Relaxed structures from a DFT study of NHN adsorbed on W(110)

They can include metastable forms and reference structures, such as a clean host or a free molecule. Learned potentials proposed many of the starting structures, and made any amorphous part.

A slab (HN2W64), relaxed in rev-vdW-DF2 with the first 32 atoms held:
67
Lattice="10.9878 0 0 -3.6626 10.3594 0 0 0 22.5" pbc="T T F"
W 0 0 6
W 2.747 0 6
W 5.494 0 6
W 8.241 0 6
W -0.916 2.59 6
W 1.831 2.59 6
W 4.578 2.59 6
W 7.325 2.59 6
W -1.831 5.18 6
W 0.916 5.18 6
W 3.663 5.18 6
W 6.41 5.18 6
W -2.747 7.769 6
W 0 7.769 6
W 2.747 7.769 6
W 5.494 7.769 6
W 0.916 1.295 8.243
W 3.663 1.295 8.243
W 6.41 1.295 8.243
W 9.156 1.295 8.243
W 0 3.885 8.243
W 2.747 3.885 8.243
W 5.494 3.885 8.243
W 8.241 3.885 8.243
W -0.916 6.475 8.243
W 1.831 6.475 8.243
W 4.578 6.475 8.243
W 7.325 6.475 8.243
W -1.831 9.064 8.243
W 0.916 9.064 8.243
W 3.663 9.064 8.243
W 6.41 9.064 8.243
W 5.486 0.003 10.502
W 8.225 0.009 10.492
W 10.981 0.001 10.489
W -0.915 2.589 10.485
W 1.843 2.583 10.502
W 4.583 2.587 10.494
W 7.315 2.596 10.508
W -1.822 5.176 10.491
W 0.928 5.169 10.492
W 3.67 5.174 10.501
W 6.418 5.203 10.461
W 0.003 7.76 10.49
W 2.747 7.769 10.489
W 5.49 7.776 10.487
W 8.239 7.765 10.493
W -0.928 10.324 10.454
W 0.891 1.285 12.64
W 8.289 3.906 12.644
W 7.325 6.476 12.644
W -1.832 9.049 12.646
W 3.609 1.223 12.667
W 9.127 1.316 12.664
W 0.035 3.872 12.664
W 2.757 3.912 12.741
W 5.518 3.945 12.683
W -0.909 6.473 12.66
W 1.847 6.453 12.658
W 4.588 6.487 12.652
W 0.908 9.049 12.655
W 3.646 9.08 12.661
W 6.403 9.068 12.653
W 6.438 1.284 12.756
N 4.053 2.717 13.962
N 5.476 2.576 14.257
H 5.69 2.78 15.24

A slab (HN2W64), relaxed in rev-vdW-DF2 with the first 32 atoms held:
67
Lattice="10.9878 0 0 -3.6626 10.3594 0 0 0 22.5" pbc="T T F"
W 0 0 6
W 2.747 0 6
W 5.494 0 6
W 8.241 0 6
W -0.916 2.59 6
W 1.831 2.59 6
W 4.578 2.59 6
W 7.325 2.59 6
W -1.831 5.18 6
W 0.916 5.18 6
W 3.663 5.18 6
W 6.41 5.18 6
W -2.747 7.769 6
W 0 7.769 6
W 2.747 7.769 6
W 5.494 7.769 6
W 0.916 1.295 8.243
W 3.663 1.295 8.243
W 6.41 1.295 8.243
W 9.156 1.295 8.243
W 0 3.885 8.243
W 2.747 3.885 8.243
W 5.494 3.885 8.243
W 8.241 3.885 8.243
W -0.916 6.475 8.243
W 1.831 6.475 8.243
W 4.578 6.475 8.243
W 7.325 6.475 8.243
W -1.831 9.064 8.243
W 0.916 9.064 8.243
W 3.663 9.064 8.243
W 6.41 9.064 8.243
W 2.735 0 10.49
W 8.229 0.009 10.502
W 10.972 0.009 10.492
W 1.83 2.59 10.489
W 4.583 2.584 10.503
W 7.319 2.594 10.493
W 10.063 2.596 10.501
W -1.813 5.196 10.461
W 0.922 5.179 10.487
W 3.675 5.168 10.492
W 6.418 5.174 10.508
W -0.005 7.767 10.493
W 2.749 7.764 10.489
W 5.492 7.77 10.486
W 8.233 7.778 10.491
W 1.8 10.336 10.454
W -0.916 6.476 12.645
W 7.327 6.528 12.644
W 3.66 9.039 12.64
W 0.899 9.059 12.645
W 6.357 1.221 12.666
W 0.888 1.303 12.658
W 3.648 1.283 12.655
W 9.176 1.315 12.742
W 0.006 3.899 12.652
W 2.765 3.875 12.661
W 8.286 3.928 12.682
W 1.836 6.47 12.653
W 4.606 6.455 12.664
W -1.837 9.07 12.66
W 6.384 9.094 12.664
W 5.473 3.909 12.758
N 7.618 2.135 13.96
N 7.013 3.431 14.257
H 7.136 3.699 15.241

A slab (HN2W64), relaxed in rev-vdW-DF2 with the first 32 atoms held:
67
Lattice="10.9878 0 0 -3.6626 10.3594 0 0 0 22.5" pbc="T T F"
W 0 0 6
W 2.747 0 6
W 5.494 0 6
W 8.241 0 6
W -0.916 2.59 6
W 1.831 2.59 6
W 4.578 2.59 6
W 7.325 2.59 6
W -1.831 5.18 6
W 0.916 5.18 6
W 3.663 5.18 6
W 6.41 5.18 6
W -2.747 7.769 6
W 0 7.769 6
W 2.747 7.769 6
W 5.494 7.769 6
W 0.916 1.295 8.243
W 3.663 1.295 8.243
W 6.41 1.295 8.243
W 9.156 1.295 8.243
W 0 3.885 8.243
W 2.747 3.885 8.243
W 5.494 3.885 8.243
W 8.241 3.885 8.243
W -0.916 6.475 8.243
W 1.831 6.475 8.243
W 4.578 6.475 8.243
W 7.325 6.475 8.243
W -1.831 9.064 8.243
W 0.916 9.064 8.243
W 3.663 9.064 8.243
W 6.41 9.064 8.243
W 2.738 0.007 10.508
W 5.481 0.012 10.492
W 8.233 0.002 10.487
W -0.908 2.585 10.501
W 1.836 2.586 10.494
W 4.573 2.597 10.503
W 7.326 2.59 10.489
W -1.817 5.171 10.492
W 0.926 5.171 10.502
W 3.693 5.203 10.453
W 6.421 5.18 10.49
W -2.74 7.762 10.491
W 0.001 7.77 10.486
W 2.744 7.775 10.489
W 5.498 7.773 10.493
W 7.307 10.344 10.461
W 1.833 6.501 12.64
W 4.593 6.481 12.646
W -1.835 9.011 12.644
W 6.408 9.063 12.644
W 0.867 1.252 12.682
W 6.39 1.305 12.661
W 9.149 1.281 12.652
W -0.021 3.865 12.742
W 5.507 3.898 12.655
W 8.267 3.878 12.659
W 2.798 3.96 12.666
W -0.891 6.446 12.664
W 7.329 6.469 12.66
W 0.886 9.085 12.664
W 3.657 9.069 12.653
W 3.683 1.273 12.757
N 1.537 3.045 13.959
N 2.142 1.75 14.256
H 2.021 1.482 15.24
